Relaxed surfaces of Zn3BeS4 (P-43m)

Miller indices refer to the conventional cell with roughly a = 5.2 Å. A slab's termination, or an adsorbate's site, needn't be the most stable one. Unless it was free, the lattice is the bulk crystal's, which may come from another functional.

A (110) slab (3 Be, 12 S and 9 Zn atoms), relaxed in r2SCAN+rVV10 with the first 8 atoms held:
24
Lattice="5.2416 0 0 0 7.4128 0 0 0 23.313" pbc="T T F"
S 1.235 3.706 10.676
Zn 2.621 1.853 10.783
Zn 2.621 5.56 10.783
S 1.235 0 10.891
Be 0 0 12.637
S 4.007 1.746 12.637
Zn 0 3.706 12.637
S 4.007 5.667 12.637
S 1.276 0 6.883
S 1.045 3.706 7.08
Zn 2.288 1.894 7.484
Zn 2.288 5.519 7.484
Zn 0.056 0 8.847
S 4.025 1.952 8.93
Be 0.001 3.706 8.888
S 4.025 5.461 8.93
S 1.271 0 14.357
Zn 2.66 1.852 14.571
S 1.256 3.706 14.586
Zn 2.66 5.56 14.571
Be 4.921 3.706 15.911
Zn 4.907 0 15.964
S 3.971 1.988 16.475
S 3.971 5.424 16.475

A (100) slab (3 Be, 12 S and 9 Zn atoms), relaxed in r2SCAN+rVV10:
24
Lattice="5.2416 0 0 0 5.2416 0 0 0 29.6648" pbc="T T F"
Zn 2.621 0 8.013
S 4.202 1.372 8.288
S 1.039 3.87 8.288
Zn 2.621 2.621 9.538
Be 0 0 9.589
S 1.258 1.229 10.825
S 3.983 4.013 10.825
Zn 2.621 0 12.232
Zn 0 2.621 12.19
S 4.015 1.241 13.597
S 1.226 4.001 13.597
Be 0 0 14.832
Zn 2.621 2.621 14.832
S 1.241 1.226 16.068
S 4.001 4.015 16.068
Zn 0 2.621 17.433
Zn 2.621 0 17.475
S 4.013 1.258 18.839
S 1.229 3.983 18.839
Be 0 0 20.076
Zn 2.621 2.621 20.127
S 1.372 1.039 21.376
S 3.87 4.202 21.376
Zn 0 2.621 21.652

A (331) slab (9 Be, 36 S and 27 Zn atoms), relaxed in r2SCAN+rVV10 with the first 24 atoms held:
72
Lattice="7.4128 0 0 3.7064 16.1557 0 0 0 23.9823" pbc="T T F"
S 7.413 16.107 10.578
S 1.96 8.152 10.716
S 5.453 8.152 10.716
S 3.706 16.057 10.786
Zn 1.853 1.275 11
Zn 5.56 1.275 11
Be 3.706 9.353 11
Zn 7.413 9.353 11
S 3.706 5.053 11.78
S 5.453 13.253 11.919
S 9.373 13.253 11.919
S 7.413 5.004 11.988
Zn 1.853 6.377 12.202
Zn 5.56 6.377 12.202
Be 3.706 14.455 12.202
Zn 7.413 14.455 12.202
S 3.706 10.155 12.983
S 1.746 2.199 13.121
S 5.667 2.199 13.121
S 7.413 10.105 13.191
Zn 3.706 3.401 13.405
Be 7.413 3.401 13.405
Zn 5.56 11.479 13.405
Zn 9.266 11.479 13.405
S 7.413 0.923 6.91
S 3.706 0.622 7.037
S 5.694 9.029 7.032
S 9.132 9.029 7.032
Zn 1.898 1.694 7.737
Zn 5.514 1.694 7.737
Zn 3.706 9.772 7.725
Be 7.413 9.776 7.794
S 7.413 5.913 8.108
S 5.662 14.072 8.157
S 9.164 14.072 8.157
S 3.706 5.799 8.29
Zn 3.706 15.239 8.324
Zn 1.868 7.142 8.392
Zn 5.545 7.142 8.392
Be 7.413 15.17 8.377
S 7.413 11.034 9.459
S 1.962 3.079 9.564
S 5.451 3.079 9.564
Be 3.706 4.297 9.643
Zn 7.413 4.315 9.625
Zn 5.544 12.396 9.598
Zn 9.282 12.396 9.598
S 3.706 10.988 9.689
S 3.706 15.357 14.207
S 1.765 7.349 14.373
S 5.647 7.349 14.373
S 7.413 15.248 14.445
Be 7.413 8.526 14.645
Zn 1.866 0.494 14.666
Zn 5.547 0.494 14.666
Zn 3.706 8.59 14.661
Zn 1.851 5.388 15.358
Zn 5.561 5.388 15.358
Zn 3.706 13.491 15.352
Be 7.413 13.488 15.36
S 7.413 4.139 15.468
S 5.681 12.459 15.72
S 9.145 12.459 15.72
S 3.706 4.19 15.797
Zn 7.413 2.178 16.635
Be 3.706 2.273 16.592
Zn 5.608 10.345 16.555
Zn 9.217 10.345 16.555
S 7.413 9.072 16.694
S 2.003 1.228 16.91
S 5.409 1.228 16.91
S 3.706 9.275 16.918

A (310) slab (7 Be, 28 S and 21 Zn atoms), relaxed in r2SCAN+rVV10 with the first 26 atoms held:
56
Lattice="5.2416 0 0 0 16.5754 0 0 0 28.0291" pbc="T T F"
S 1.235 9.069 11.21
Zn 2.621 2.486 11.943
Zn 2.621 10.774 11.943
S 4.007 14.822 11.895
S 4.007 6.726 11.991
S 1.235 12.479 12.676
Zn 0 0 12.771
Be 0 8.288 12.771
S 1.235 4.096 12.867
S 4.007 1.753 13.648
Zn 2.621 5.801 13.6
S 4.007 9.85 13.552
Zn 2.621 14.089 13.6
S 1.235 7.507 14.333
Be 0 3.315 14.429
Zn 0 11.603 14.429
S 1.235 15.699 14.525
S 4.007 4.877 15.21
Zn 2.621 0.829 15.258
Zn 2.621 9.116 15.258
S 4.007 13.356 15.306
S 1.235 2.534 15.991
Zn 0 6.63 16.086
Be 0 14.918 16.086
S 1.235 10.726 16.182
S 4.007 16.48 16.867
S 0.921 2.513 7.744
Zn 2.505 1.109 7.948
S 4.117 16.496 8.631
Zn 2.197 3.954 8.984
S 1.2 5.896 9.265
Be 5.154 1.592 9.43
S 1.038 14.125 9.437
Zn 2.611 12.716 9.623
S 3.975 3.227 10.196
S 4.208 11.528 10.33
Zn 2.585 15.683 10.268
Zn 2.319 7.272 10.617
S 1.227 0.889 10.983
Zn 0.023 5.015 11.071
Be 5.23 13.236 11.102
Zn 2.63 4.091 16.958
S 3.981 8.346 16.993
Zn 2.599 12.474 16.951
Zn 4.905 1.816 17.44
Be 5.21 9.969 17.74
S 1.373 14.356 17.659
S 1.184 5.731 17.871
Zn 5.22 12.957 18.407
Zn 2.516 7.522 18.607
S 3.853 11.353 18.638
S 3.879 3.312 18.757
Be 4.802 5.068 18.974
S 1.294 9.358 19.357
Zn 5.125 7.926 20.023
S 3.775 6.3 20.268
